Relaxed structures: R-3m Cs2O(0001) on Fm-3m MgO(100)

3 cells of Cs2O(0001) on 5 of MgO(100), with [1-210] along [001]; the film is strained by +0.7% and −3.1% in the plane and +1.6% along its normal. The learned potential PET-MAD placed the film on the substrate, for up to three pairs of terminations. DFT then relaxed up to 6 Å on each side of the interface, with the rest of the substrate held and the rest of the film rigid, and the same atoms of each slab alone.

The interface (18 Cs, 45 Mg and 54 O atoms), relaxed in r2SCAN+rVV10:
117
Lattice="2.9591 2.9591 0 -8.8772 5.9181 0 0 0 50.4" pbc="T T F"
O -1.482 1.479 6.699
O 1.477 1.479 6.699
Mg -2.962 2.959 6.715
Mg -0.003 2.959 6.715
Mg 2.956 2.959 6.715
O -4.441 4.438 6.699
O -1.482 4.438 6.699
Mg -5.921 5.918 6.715
Mg -2.962 5.918 6.715
O -4.441 7.397 6.699
Mg -1.482 1.479 8.803
Mg 1.477 1.479 8.803
O -2.962 2.958 8.822
O -0.003 2.958 8.822
O 2.956 2.958 8.822
Mg -4.441 4.439 8.803
Mg -1.482 4.439 8.803
O -5.921 5.918 8.822
O -2.962 5.918 8.822
Mg -4.441 7.397 8.803
O -1.481 1.479 10.915
O 1.478 1.479 10.915
Mg -2.961 2.959 10.898
Mg -0.002 2.959 10.898
Mg 2.957 2.959 10.898
O -4.44 4.438 10.915
O -1.481 4.438 10.915
Mg -5.92 5.918 10.898
Mg -2.961 5.918 10.898
O -4.44 7.397 10.915
O 0 0 12.998
Mg -1.479 1.479 12.998
Mg 1.48 1.48 12.998
O -2.959 2.959 12.998
O 0 2.959 12.998
Mg -4.439 4.439 12.998
Mg -1.479 4.439 12.998
O -5.918 5.918 12.998
O -2.959 5.918 12.998
Mg -4.439 7.398 12.998
Mg 0 0 15.09
O -1.479 1.479 15.09
O 1.48 1.48 15.09
Mg -2.959 2.959 15.09
Mg 0 2.959 15.09
O -4.439 4.439 15.09
O -1.479 4.439 15.09
Mg -5.918 5.918 15.09
Mg -2.959 5.918 15.09
O -4.439 7.398 15.09
O 0 0 17.183
Mg -1.479 1.479 17.183
Mg 1.48 1.48 17.183
O -2.959 2.959 17.183
O 0 2.959 17.183
Mg -4.439 4.439 17.183
Mg -1.479 4.439 17.183
O -5.918 5.918 17.183
O -2.959 5.918 17.183
Mg -4.439 7.398 17.183
Mg 0 0 19.288
O -1.479 1.479 19.29
O 1.48 1.479 19.29
Mg -2.959 2.958 19.288
Mg 0 2.959 19.289
O -4.439 4.438 19.29
O -1.479 4.438 19.29
Mg -5.918 5.918 19.288
Mg -2.959 5.918 19.288
O -4.438 7.397 19.29
Mg -1.479 1.479 21.4
Mg 1.48 1.479 21.4
O -2.959 2.958 21.394
O 0 2.958 21.394
O 2.959 2.958 21.394
Mg -4.438 4.438 21.398
Mg -1.479 4.437 21.4
O -5.918 5.917 21.393
O -2.959 5.917 21.393
Mg -4.439 7.397 21.398
O -1.479 1.479 23.524
Mg -2.96 2.96 23.487
Mg 0 2.958 23.486
O -4.438 4.437 23.523
O -1.479 4.437 23.529
Mg -5.916 5.915 23.484
Mg -2.96 5.918 23.482
O -7.397 7.396 23.527
O -4.438 7.396 23.525
Mg -5.916 8.875 23.489
Cs -1.497 1.508 27.19
Cs -2.488 5.458 27.187
Cs -6.437 6.446 27.183
O 0.802 2.167 28.729
O -3.15 3.159 28.73
O -4.14 7.109 28.739
Cs -0.853 3.822 30.255
Cs -4.802 4.812 30.258
Cs -5.785 8.754 30.261
Cs 0.823 2.144 33.752
Cs -3.122 3.13 33.752
Cs -4.109 7.075 33.752
O -0.824 3.796 35.29
O -4.769 4.783 35.29
O -5.755 8.728 35.29
Cs -1.487 1.495 36.827
Cs -2.473 5.441 36.827
Cs -6.419 6.427 36.827
Cs -0.791 3.767 40.207
Cs -4.736 4.754 40.207
Cs -5.722 8.699 40.207
O -1.469 1.496 41.695
O -2.455 5.442 41.695
O -6.401 6.428 41.695
Cs 0.835 2.138 43.26
Cs -3.11 3.125 43.26
Cs -4.097 7.07 43.26

The strained slab of R-3m Cs2O(0001) alone (18 Cs and 9 O atoms), relaxed in r2SCAN+rVV10:
27
Lattice="2.9591 2.9591 0 -8.8772 5.9181 0 0 0 30.24" pbc="T T F"
Cs -1.502 1.513 7.135
Cs -2.493 5.455 7.124
Cs -6.442 6.452 7.125
O 0.79 2.179 8.67
O -3.158 3.164 8.659
O -4.143 7.11 8.651
Cs -0.867 3.832 10.19
Cs -4.812 4.816 10.181
Cs -5.789 8.757 10.191
Cs 0.812 2.137 13.587
Cs -3.133 3.123 13.587
Cs -4.12 7.069 13.587
O -0.834 3.79 15.124
O -4.78 4.776 15.124
O -5.766 8.721 15.124
Cs -1.498 1.488 16.662
Cs -2.484 5.434 16.662
Cs -6.429 6.42 16.662
Cs -0.801 3.76 20.042
Cs -4.747 4.747 20.042
Cs -5.733 8.692 20.042
O -1.479 1.49 21.53
O -2.466 5.435 21.53
O -6.411 6.421 21.53
Cs 0.824 2.131 23.095
Cs -3.121 3.118 23.095
Cs -4.107 7.063 23.095
